Relaxed structures from a DFT study of an ordered alloy with Zn on 1 of 8 Al sites in AlN (P63mc); wurtzite structure, neutral Al7ZnN8 cell of symmetry P3m1, in shear on (10-10) along [-12-10]

They can include metastable forms, forms that only their symmetry keeps from distorting, and reference structures, such as a clean host or a free molecule. Many lattices were held, and may come from another functional.

The crystal with its guest (Al7ZnN8, net moment 1 μB), relaxed in r2SCAN with the lattice free:
{"group": "P3m1", "cell": {"a": 6.229, "c": 5.051}, "sites": [["Al", "1b", "1/3", "2/3", 0.5019], ["Al", "3d", 0.003, 0.5015, 0.999], ["Al", "3d", 0.3357, 0.1678, 0.5028], ["N", "1a", 0, 0, 0.5982], ["N", "1b", "1/3", "2/3", 0.1234], ["N", "3d", 0.0014, 0.5007, 0.6243], ["N", "3d", 0.3523, 0.1761, 0.129], ["Zn", "1a", 0, 0, 0.9953]]}

The crystal with its guest (7 Al, 8 N and 1 Zn atoms, net moment 1 μB), relaxed in r2SCAN with its shear strain held at 1.4% and its other strains free:
16
Lattice="0.0002 5.0482 0 -3.0387 -0.0003 5.3963 3.1898 -0.0003 5.3963" pbc="T T T"
Al 0.011 2.507 1.805
N -0.072 4.397 1.852
Al 0.069 0.006 3.609
N 0.064 1.897 3.602
N -1.503 4.398 4.395
Al -1.498 2.51 4.484
Al 1.619 2.514 4.497
N 1.614 4.425 4.497
Zn -1.457 0.019 6.295
Al 1.643 0.005 6.279
N 1.651 1.897 6.288
N -1.463 2.029 6.295
Al 0.109 2.513 7.202
N 0.181 4.398 7.246
Al 0.116 0.003 8.999
N 0.126 1.896 8.997

The crystal with its guest (7 Al, 8 N and 1 Zn atoms, net moment 1 μB), relaxed in r2SCAN with its shear strain held at 3.5% and its other strains free:
16
Lattice="0.0032 5.0394 0 -2.9241 -0.0014 5.4063 3.3017 -0.0014 5.4063" pbc="T T T"
Al 0.043 2.497 1.81
N -0.044 4.39 1.859
Al 0.15 0.005 3.619
N 0.149 1.895 3.607
N -1.419 4.392 4.404
Al -1.408 2.505 4.491
Al 1.71 2.508 4.506
N 1.702 4.418 4.508
Zn -1.304 0.006 6.302
Al 1.773 0.002 6.29
N 1.792 1.894 6.298
N -1.32 2.027 6.305
Al 0.258 2.51 7.218
N 0.324 4.392 7.262
Al 0.313 -0.001 9.01
N 0.324 1.892 9.012

The crystal with its guest (7 Al, 8 N and 1 Zn atoms, net moment 1 μB), relaxed in r2SCAN with its shear strain held at 7% and its other strains free:
16
Lattice="0.0102 5.0242 0 -2.7282 -0.0052 5.4278 3.4834 -0.0052 5.4278" pbc="T T T"
Al 0.103 2.482 1.819
N 0.009 4.377 1.872
Al 0.282 0.001 3.633
N 0.292 1.889 3.614
N -1.277 4.382 4.427
Al -1.254 2.495 4.509
Al 1.859 2.497 4.527
N 1.842 4.405 4.533
Al 1.992 -0.005 6.315
N 2.027 1.886 6.317
N -1.074 2.021 6.322
Zn -1.044 5.007 6.319
Al 0.508 2.5 7.253
N 0.565 4.379 7.301
N 0.656 1.883 9.043
Al 0.644 5.014 9.043

The crystal with its guest (7 Al, 8 N and 1 Zn atoms, net moment 1 μB), relaxed in r2SCAN with its shear strain held at 10.5% and its other strains free:
16
Lattice="0.014 5.0165 0 -2.524 -0.0067 5.4505 3.6567 -0.0067 5.4505" pbc="T T T"
Al 0.164 2.474 1.826
N 0.063 4.371 1.886
Al 0.413 -0.001 3.644
N 0.435 1.886 3.616
Al -1.094 2.489 4.531
Al 2.002 2.491 4.55
N -1.133 4.377 4.455
N 1.973 4.398 4.563
Al 2.209 -0.008 6.34
N 2.258 1.882 6.335
N -0.822 2.018 6.336
Zn -0.794 4.992 6.338
Al 0.756 2.494 7.287
N 0.804 4.373 7.346
N 0.987 1.881 9.073
Al 0.966 5.005 9.08

The crystal with its guest (7 Al, 8 N and 1 Zn atoms, net moment 1 μB), relaxed in r2SCAN with its shear strain held at 14% and its other strains free:
16
Lattice="0.016 5.0068 0 -2.314 -0.0083 5.4786 3.8243 -0.0083 5.4786" pbc="T T T"
Al 0.226 2.464 1.837
N 0.115 4.362 1.905
N 0.578 1.883 3.62
Al 0.544 -0.004 3.657
N -0.988 4.37 4.493
Al -0.933 2.483 4.558
Al 2.141 2.484 4.579
N 2.099 4.39 4.603
N 2.488 1.878 6.356
N -0.566 2.015 6.352
Zn -0.546 4.979 6.361
Al 2.44 4.996 6.37
Al 1.004 2.486 7.331
N 1.04 4.364 7.4
N 1.319 1.875 9.109
Al 1.285 4.991 9.126

The crystal with its guest (7 Al, 8 N and 1 Zn atoms, net moment 0.9 μB), relaxed in r2SCAN with its shear strain held at 17.5% and its other strains free:
16
Lattice="0.0153 4.9984 0 -2.0985 -0.0105 5.5065 3.9865 -0.0105 5.5065" pbc="T T T"
Al 0.289 2.457 1.847
N 0.167 4.354 1.926
N 0.72 1.879 3.62
Al 0.69 4.99 3.669
N -0.843 4.363 4.532
Al -0.771 2.475 4.586
Al 2.274 2.476 4.611
N 2.219 4.382 4.645
N 2.716 1.872 6.377
N -0.308 2.01 6.364
Zn -0.303 4.972 6.384
Al 2.652 4.982 6.4
Al 1.248 2.477 7.373
N 1.272 4.354 7.457
N 1.648 1.87 9.142
Al 1.602 4.98 9.172

The crystal with its guest (7 Al, 8 N and 1 Zn atoms, net moment 0.7 μB), relaxed in r2SCAN with its shear strain held at 21% and its other strains free:
16
Lattice="0.0148 4.9898 0 -1.8782 -0.0125 5.5314 4.1437 -0.0125 5.5314" pbc="T T T"
Al 0.352 2.45 1.854
N 0.222 4.346 1.946
N 0.863 1.874 3.612
Al 0.822 4.977 3.676
Al -0.607 2.467 4.613
Al 2.402 2.468 4.643
N -0.696 4.355 4.571
N 2.335 4.374 4.69
N 2.942 1.867 6.391
N -0.043 2.005 6.367
Zn -0.058 4.97 6.4
Al 2.865 4.968 6.428
Al 1.492 2.468 7.414
N 1.502 4.346 7.513
N 1.977 1.865 9.17
Al 1.917 4.968 9.212

The crystal with its guest (7 Al, 8 N and 1 Zn atoms, net moment 0.4 μB), relaxed in r2SCAN with its shear strain held at 24.5% and its other strains free:
16
Lattice="0.016 4.9739 0 -1.6537 -0.0107 5.5564 4.2968 -0.0107 5.5564" pbc="T T T"
Al 0.42 2.441 1.862
N 0.283 4.335 1.965
N 1.005 1.871 3.601
Al 0.956 4.956 3.676
Al -0.445 2.456 4.639
N -0.545 4.346 4.609
Al 2.519 2.458 4.685
N 2.447 4.366 4.741
N 3.17 1.865 6.41
N 0.231 2.005 6.363
Zn 0.196 4.957 6.408
Al 3.081 4.95 6.455
Al 1.736 2.458 7.463
N 1.735 4.338 7.574
N 2.3 1.866 9.201
Al 2.232 4.955 9.254

The crystal with its guest (7 Al, 8 N and 1 Zn atoms, net moment 0.4 μB), relaxed in r2SCAN with its shear strain held at 28% and its other strains free:
16
Lattice="0.0106 4.9467 0 -1.4206 -0.0109 5.5783 4.4413 -0.0109 5.5783" pbc="T T T"
Al 0.521 2.428 1.833
N 0.37 4.317 1.95
N 1.129 1.864 3.55
Al 1.081 4.921 3.633
Al -0.3 2.437 4.633
N -0.399 4.326 4.619
Al 2.56 2.425 4.785
N 2.515 4.356 4.824
N 0.555 2.014 6.307
Zn 0.504 4.904 6.356
N 3.404 1.857 6.458
Al 3.303 4.917 6.504
Al 1.983 2.435 7.55
N 1.966 4.321 7.657
Al 2.506 -0.013 9.32
N 2.574 1.862 9.272

The crystal with its guest (7 Al, 8 N and 1 Zn atoms, net moment 0.4 μB), relaxed in r2SCAN with its shear strain held at 26.25% and its other strains free:
16
Lattice="0.0134 4.9596 0 -1.5406 -0.0107 5.5699 4.3725 -0.0107 5.5699" pbc="T T T"
Al 0.457 2.432 1.863
N 0.315 4.326 1.972
N 1.072 1.868 3.591
Al 1.021 4.938 3.67
Al -0.37 2.446 4.648
N -0.473 4.336 4.623
Al 2.564 2.446 4.717
N 2.496 4.358 4.773
N 3.285 1.862 6.425
N 0.371 2.005 6.355
Zn 0.333 4.934 6.401
Al 3.191 4.932 6.474
Al 1.856 2.447 7.495
N 1.851 4.329 7.608
N 2.452 1.864 9.224
Al 2.384 4.941 9.28

The crystal with its guest (7 Al, 8 N and 1 Zn atoms, net moment 0.5 μB), relaxed in r2SCAN with its shear strain held at 23.26% and its other strains free:
16
Lattice="0.0155 4.9797 0 -1.7335 -0.0125 5.5484 4.2429 -0.0125 5.5484" pbc="T T T"
Al 0.397 2.444 1.859
N 0.262 4.339 1.959
N 0.955 1.872 3.605
Al 0.909 4.963 3.677
Al -0.502 2.46 4.629
N -0.6 4.349 4.596
Al 2.478 2.46 4.671
N 2.407 4.368 4.724
N 3.09 1.864 6.404
N 0.134 2.003 6.364
Zn 0.105 4.959 6.406
Al 3.004 4.955 6.448
Al 1.65 2.46 7.446
N 1.652 4.339 7.554
N 2.186 1.863 9.191
Al 2.12 4.958 9.241

The crystal with its guest (Al7ZnN8, net moment 0.9 μB), relaxed in PBEsol with the lattice free:
{"group": "P3m1", "cell": {"a": 6.245, "c": 5.048}, "sites": [["Al", "1c", "2/3", "1/3", 0.5019], ["Al", "3d", 0.1655, 0.331, 0.5026], ["Al", "3d", 0.3358, 0.1679, 0.9996], ["N", "1b", "1/3", "2/3", 0.6006], ["N", "1c", "2/3", "1/3", 0.123], ["N", "3d", 0.1584, 0.3167, 0.1277], ["N", "3d", 0.3347, 0.1674, 0.6236], ["Zn", "1b", "1/3", "2/3", 0.9979]]}

The crystal with its guest (7 Al, 8 N and 1 Zn atoms, net moment 0.8 μB), relaxed in PBEsol with its shear strain held at 1.4% and its other strains free:
16
Lattice="0.0042 5.0473 0 -3.0465 -0.0005 5.41 3.1979 -0.0005 5.41" pbc="T T T"
Al 0.014 2.508 1.809
N -0.056 4.402 1.848
Al 0.066 0.002 3.615
N 0.065 1.9 3.61
N -1.504 4.403 4.419
Al -1.5 2.51 4.496
Al 1.624 2.513 4.508
N 1.621 4.426 4.509
Zn -1.464 0.009 6.311
Al 1.649 0.001 6.298
N 1.658 1.9 6.304
N -1.462 2.015 6.311
Al 0.111 2.512 7.22
N 0.175 4.403 7.259
Al 0.118 0.001 9.021
N 0.128 1.899 9.02

The crystal with its guest (7 Al, 8 N and 1 Zn atoms, net moment 0.7 μB), relaxed in PBEsol with its shear strain held at 3.5% and its other strains free:
16
Lattice="0.0112 5.0451 0 -2.9302 -0.0028 5.4142 3.3088 -0.0028 5.4142" pbc="T T T"
Al 0.051 2.502 1.81
N -0.022 4.398 1.851
Al 0.147 0 3.62
N 0.153 1.898 3.61
N -1.417 4.401 4.424
Al -1.407 2.508 4.499
Al 1.716 2.51 4.513
N 1.711 4.423 4.514
Zn -1.317 0.004 6.315
Al 1.781 -0.002 6.303
N 1.801 1.896 6.307
N -1.313 2.012 6.313
Al 0.261 2.51 7.228
N 0.32 4.4 7.267
Al 0.313 -0.004 9.025
N 0.329 1.895 9.026

The crystal with its guest (7 Al, 8 N and 1 Zn atoms), relaxed in PBEsol with its shear strain held at 7% and its other strains free:
16
Lattice="0.025 5.0493 0 -2.7271 -0.0134 5.4243 3.4843 -0.0134 5.4243" pbc="T T T"
Al 0.117 2.495 1.811
N 0.038 4.392 1.86
Al 0.283 -0.005 3.629
N 0.302 1.893 3.608
N -1.266 4.398 4.44
Al -1.247 2.503 4.511
Al 1.866 2.504 4.525
N 1.856 4.416 4.531
Zn -1.07 -0.005 6.322
Al 1.996 -0.015 6.315
N 2.038 1.884 6.314
N -1.055 1.999 6.313
Al 0.51 2.503 7.245
N 0.562 4.391 7.29
Al 0.636 -0.02 9.038
N 0.666 1.878 9.036

The crystal with its guest (7 Al, 8 N and 1 Zn atoms), relaxed in PBEsol with its shear strain held at 10.5% and its other strains free:
16
Lattice="0.0289 5.0445 0 -2.5213 -0.0201 5.4441 3.6571 -0.0201 5.4441" pbc="T T T"
Al 0.179 2.487 1.818
N 0.089 4.385 1.876
Al 0.418 -0.009 3.64
N 0.447 1.887 3.609
Al -1.087 2.494 4.53
Al 2.009 2.495 4.546
N -1.121 4.391 4.466
N 1.988 4.407 4.559
Zn -0.825 -0.016 6.34
Al 2.211 -0.023 6.337
N 2.271 1.874 6.328
N -0.801 1.989 6.321
Al 0.758 2.492 7.275
N 0.798 4.379 7.332
Al 0.956 -0.03 9.069
N 0.999 1.867 9.06

The crystal with its guest (7 Al, 8 N and 1 Zn atoms), relaxed in PBEsol with its shear strain held at 14% and its other strains free:
16
Lattice="0.03 5.0357 0 -2.3103 -0.0194 5.4715 3.8247 -0.0194 5.4715" pbc="T T T"
Al 0.24 2.478 1.828
N 0.137 4.377 1.897
N 0.592 1.885 3.611
Al 0.55 -0.011 3.653
N -0.976 4.387 4.502
Al -0.925 2.489 4.556
Al 2.149 2.491 4.574
N 2.114 4.401 4.599
N 2.501 1.873 6.347
N -0.544 1.989 6.336
Zn -0.582 -0.015 6.365
Al 2.455 5.012 6.366
Al 1.006 2.488 7.318
N 1.032 4.374 7.385
Al 1.274 -0.029 9.113
N 1.333 1.866 9.094

The crystal with its guest (7 Al, 8 N and 1 Zn atoms), relaxed in PBEsol with its shear strain held at 17.5% and its other strains free:
16
Lattice="0.0247 5.0204 0 -2.0945 -0.0196 5.5032 3.9875 -0.0196 5.5032" pbc="T T T"
Al 0.297 2.468 1.841
N 0.182 4.366 1.923
N 0.734 1.881 3.613
Al 0.708 5.006 3.668
N -0.834 4.376 4.546
Al -0.764 2.479 4.586
Al 2.281 2.482 4.609
N 2.23 4.391 4.645
Zn -0.336 -0.018 6.392
N 2.727 1.868 6.369
N -0.289 1.987 6.351
Al 2.664 4.993 6.4
Al 1.25 2.477 7.366
N 1.26 4.363 7.449
N 1.663 1.862 9.132
Al 1.594 -0.031 9.164

The crystal with its guest (7 Al, 8 N and 1 Zn atoms), relaxed in PBEsol with its shear strain held at 21% and its other strains free:
16
Lattice="0.0198 5.0005 0 -1.875 -0.0176 5.5358 4.1466 -0.0176 5.5358" pbc="T T T"
Al 0.355 2.455 1.855
N 0.227 4.353 1.95
N 0.876 1.877 3.611
Al 0.837 4.982 3.68
Al -0.603 2.468 4.618
Al 2.407 2.47 4.647
N -0.689 4.365 4.591
N 2.345 4.378 4.696
Zn -0.086 -0.019 6.415
N 2.953 1.866 6.392
N -0.03 1.987 6.364
Al 2.874 4.971 6.433
Al 1.492 2.466 7.419
N 1.489 4.352 7.515
N 1.992 1.862 9.171
Al 1.933 4.97 9.215

The crystal with its guest (7 Al, 8 N and 1 Zn atoms), relaxed in PBEsol with its shear strain held at 24.5% and its other strains free:
16
Lattice="0.0167 4.9745 0 -1.6515 -0.0137 5.5666 4.3017 -0.0137 5.5666" pbc="T T T"
Al 0.414 2.44 1.869
N 0.277 4.337 1.975
N 1.017 1.873 3.604
Al 0.969 4.951 3.683
N -0.539 4.35 4.635
Al -0.443 2.453 4.651
Al 2.523 2.454 4.693
N 2.457 4.364 4.749
N 3.178 1.865 6.414
N 0.236 1.99 6.37
Zn 0.188 4.955 6.427
Al 3.087 4.943 6.463
Al 1.732 2.453 7.476
N 1.72 4.34 7.583
N 2.318 1.864 9.21
Al 2.251 4.948 9.264

The crystal with its guest (7 Al, 8 N and 1 Zn atoms), relaxed in PBEsol with its shear strain held at 28% and its other strains free:
16
Lattice="0.0051 4.9358 0 -1.381 -0.0011 5.5851 4.4098 -0.0011 5.5851" pbc="T T T"
Al 0.519 2.436 1.607
N 0.405 4.319 1.687
N 1.32 1.895 3.28
Al 1.354 4.864 3.279
N -0.175 4.321 4.283
Al -0.148 2.444 4.397
Al 2.448 2.407 5.115
N 2.481 4.36 5.056
N 0.626 2.036 6.082
Zn 0.559 4.895 6.07
N 3.215 1.86 6.781
Al 3.13 4.922 6.761
Al 1.745 2.402 7.893
N 1.726 4.365 7.934
Al 2.531 0.012 9.558
N 2.545 1.88 9.578

The crystal with its guest (7 Al, 8 N and 1 Zn atoms), relaxed in PBEsol with its shear strain held at 22.68% and its other strains free:
16
Lattice="0.0181 4.9886 0 -1.7679 -0.0147 5.5512 4.2212 -0.0147 5.5512" pbc="T T T"
Al 0.384 2.449 1.861
N 0.251 4.346 1.962
N 0.945 1.876 3.608
Al 0.9 4.969 3.682
Al -0.526 2.462 4.633
N -0.618 4.358 4.612
Al 2.463 2.464 4.67
N 2.398 4.373 4.722
N 3.061 1.867 6.404
N 0.098 1.989 6.367
Zn 0.055 4.97 6.421
Al 2.975 4.96 6.449
Al 1.608 2.462 7.447
N 1.599 4.348 7.549
N 2.148 1.865 9.191
Al 2.084 4.962 9.241

The crystal with its guest (Al7ZnN8, net moment 1 μB), relaxed in RPBE with the lattice free:
{"group": "P3m1", "cell": {"a": 6.321, "c": 5.116}, "sites": [["Al", "1b", "1/3", "2/3", 0.5022], ["Al", "3d", 0.0026, 0.5013, 0.9994], ["Al", "3d", 0.3363, 0.1682, 0.5024], ["N", "1a", 0, 0, 0.5961], ["N", "1b", "1/3", "2/3", 0.1233], ["N", "3d", 0.0015, 0.5008, 0.6243], ["N", "3d", 0.3533, 0.1767, 0.1289], ["Zn", "1a", 0, 0, 0.9973]]}

The crystal with its guest (7 Al, 8 N and 1 Zn atoms, net moment 1 μB), relaxed in RPBE with its shear strain held at 1.4% and its other strains free:
16
Lattice="0.0027 5.1147 0 -3.0834 -0.0003 5.4757 3.2367 -0.0003 5.4757" pbc="T T T"
Al 0.01 2.543 1.833
N -0.074 4.455 1.88
Al 0.067 0.003 3.66
N 0.066 1.922 3.654
Al -1.519 2.545 4.547
N -1.524 4.455 4.454
Al 1.643 2.546 4.563
N 1.639 4.484 4.563
Zn -1.481 0.012 6.388
Al 1.669 0.003 6.374
N 1.677 1.922 6.38
N -1.482 2.066 6.388
Al 0.115 2.547 7.31
N 0.192 4.456 7.356
Al 0.119 0.002 9.131
N 0.128 1.921 9.13

The crystal with its guest (7 Al, 8 N and 1 Zn atoms, net moment 1 μB), relaxed in RPBE with its shear strain held at 3.5% and its other strains free:
16
Lattice="0.0066 5.1101 0 -2.9668 -0.0015 5.4815 3.3499 -0.0015 5.4815" pbc="T T T"
Al 0.046 2.536 1.835
N -0.044 4.45 1.885
Al 0.148 0.003 3.666
N 0.153 1.92 3.656
N -1.438 4.453 4.46
Al -1.426 2.542 4.551
Al 1.736 2.542 4.569
N 1.728 4.48 4.57
Zn -1.329 0.005 6.393
Al 1.801 0 6.381
N 1.821 1.919 6.385
N -1.334 2.064 6.392
Al 0.267 2.546 7.32
N 0.337 4.452 7.366
Al 0.316 -0.002 9.137
N 0.33 1.919 9.138

The crystal with its guest (7 Al, 8 N and 1 Zn atoms, net moment 0.8 μB), relaxed in RPBE with its shear strain held at 7% and its other strains free:
16
Lattice="0.0155 5.1007 0 -2.7666 -0.0065 5.4987 3.5329 -0.0065 5.4987" pbc="T T T"
Al 0.109 2.525 1.841
N 0.012 4.441 1.895
Al 0.283 -0.002 3.678
N 0.3 1.914 3.66
N -1.292 4.444 4.481
Al -1.267 2.533 4.566
Al 1.889 2.534 4.586
N 1.872 4.469 4.592
Al 2.022 -0.006 6.401
N 2.06 1.912 6.4
N -1.082 2.057 6.404
Zn -1.061 5.086 6.407
Al 0.521 2.538 7.347
N 0.581 4.442 7.398
N 0.668 1.908 9.162
Al 0.658 5.089 9.162

The crystal with its guest (7 Al, 8 N and 1 Zn atoms), relaxed in RPBE with its shear strain held at 10.5% and its other strains free:
16
Lattice="0.0263 5.1114 0 -2.5547 -0.0166 5.5067 3.7043 -0.0166 5.5067" pbc="T T T"
Al 0.18 2.523 1.839
N 0.075 4.44 1.904
Al 0.42 -0.005 3.683
N 0.449 1.91 3.652
N -1.14 4.446 4.498
Al -1.101 2.531 4.578
Al 2.038 2.53 4.597
N 2.011 4.467 4.611
Zn -0.832 -0.009 6.414
Al 2.236 -0.018 6.412
N 2.296 1.901 6.402
N -0.816 2.04 6.396
Al 0.772 2.533 7.359
N 0.821 4.436 7.422
Al 0.964 -0.025 9.173
N 1.008 1.894 9.166

The crystal with its guest (7 Al, 8 N and 1 Zn atoms), relaxed in RPBE with its shear strain held at 14% and its other strains free:
16
Lattice="0.0263 5.1052 0 -2.342 -0.0163 5.5323 3.8747 -0.0163 5.5323" pbc="T T T"
Al 0.242 2.518 1.848
N 0.126 4.435 1.923
Al 0.554 -0.007 3.696
N 0.593 1.908 3.653
N -0.995 4.443 4.532
Al -0.937 2.527 4.603
Al 2.179 2.527 4.623
N 2.137 4.462 4.649
Zn -0.586 -0.008 6.437
Al 2.453 -0.018 6.439
N 2.528 1.899 6.42
N -0.558 2.039 6.409
Al 1.023 2.531 7.398
N 1.058 4.433 7.474
Al 1.285 -0.025 9.214
N 1.343 1.892 9.198

The crystal with its guest (7 Al, 8 N and 1 Zn atoms), relaxed in RPBE with its shear strain held at 17.5% and its other strains free:
16
Lattice="0.0234 5.0936 0 -2.125 -0.0176 5.5636 4.041 -0.0176 5.5636" pbc="T T T"
Al 0.302 2.508 1.861
N 0.176 4.424 1.948
Al 0.686 -0.01 3.711
N 0.738 1.904 3.656
Al -0.773 2.519 4.632
N -0.85 4.433 4.573
Al 2.316 2.519 4.657
N 2.258 4.453 4.695
N 2.758 1.894 6.442
N -0.301 2.036 6.425
Zn -0.338 -0.008 6.464
Al 2.693 5.071 6.474
Al 1.272 2.52 7.445
N 1.294 4.421 7.535
N 1.678 1.888 9.235
Al 1.607 -0.027 9.265

The crystal with its guest (7 Al, 8 N and 1 Zn atoms), relaxed in RPBE with its shear strain held at 21% and its other strains free:
16
Lattice="0.0177 5.0768 0 -1.9044 -0.0159 5.5958 4.2035 -0.0159 5.5958" pbc="T T T"
Al 0.363 2.498 1.875
N 0.223 4.414 1.972
N 0.88 1.9 3.656
Al 0.837 5.064 3.723
N -0.706 4.423 4.617
Al -0.611 2.51 4.662
Al 2.446 2.511 4.695
N 2.374 4.442 4.745
N -0.04 2.037 6.438
Zn -0.088 -0.008 6.487
N 2.988 1.89 6.467
Al 2.904 5.053 6.508
Al 1.518 2.512 7.496
N 1.526 4.412 7.601
Al 1.929 -0.027 9.317
N 2.009 1.887 9.274

The crystal with its guest (7 Al, 8 N and 1 Zn atoms), relaxed in RPBE with its shear strain held at 28% and its other strains free:
16
Lattice="0.0131 5.0305 0 -1.4457 -0.0072 5.6511 4.5112 -0.0072 5.6511" pbc="T T T"
Al 0.508 2.474 1.878
N 0.351 4.387 1.999
N 1.156 1.894 3.617
Al 1.103 5.009 3.702
Al -0.294 2.485 4.706
N -0.401 4.396 4.684
Al 2.643 2.48 4.814
N 2.582 4.423 4.867
N 0.529 2.05 6.416
N 3.448 1.889 6.525
Zn 0.477 5.016 6.472
Al 3.345 5.005 6.578
Al 2.01 2.487 7.625
N 1.998 4.392 7.744
Al 2.56 -0.011 9.423
N 2.64 1.894 9.368

The crystal with its guest (7 Al, 8 N and 1 Zn atoms), relaxed in RPBE with its shear strain held at 26.25% and its other strains free:
16
Lattice="0.0146 5.0439 0 -1.564 -0.0102 5.6385 4.4379 -0.0102 5.6385" pbc="T T T"
Al 0.46 2.48 1.888
N 0.31 4.394 2.002
N 1.09 1.895 3.638
Al 1.037 5.025 3.721
Al -0.368 2.492 4.704
N -0.478 4.404 4.675
Al 2.614 2.492 4.766
N 2.541 4.427 4.826
N 0.37 2.043 6.438
Zn 0.311 -0.01 6.494
N 3.33 1.889 6.501
Al 3.232 5.019 6.554
Al 1.886 2.495 7.582
N 1.88 4.397 7.702
N 2.496 1.891 9.334
Al 2.424 5.026 9.39

The crystal with its guest (7 Al, 8 N and 1 Zn atoms), relaxed in RPBE with its shear strain held at 24.5% and its other strains free:
16
Lattice="0.0158 5.0558 0 -1.6782 -0.011 5.626 4.3605 -0.011 5.626" pbc="T T T"
Al 0.426 2.487 1.884
N 0.28 4.402 1.993
N 1.022 1.898 3.646
Al 0.97 5.04 3.725
Al -0.447 2.499 4.692
Al 2.562 2.5 4.74
N -0.554 4.411 4.657
N 2.487 4.433 4.799
N 0.232 2.042 6.442
Zn 0.175 -0.007 6.496
N 3.215 1.891 6.49
Al 3.121 5.033 6.541
Al 1.764 2.503 7.554
N 1.762 4.404 7.671
N 2.336 1.891 9.316
Al 2.265 5.036 9.369
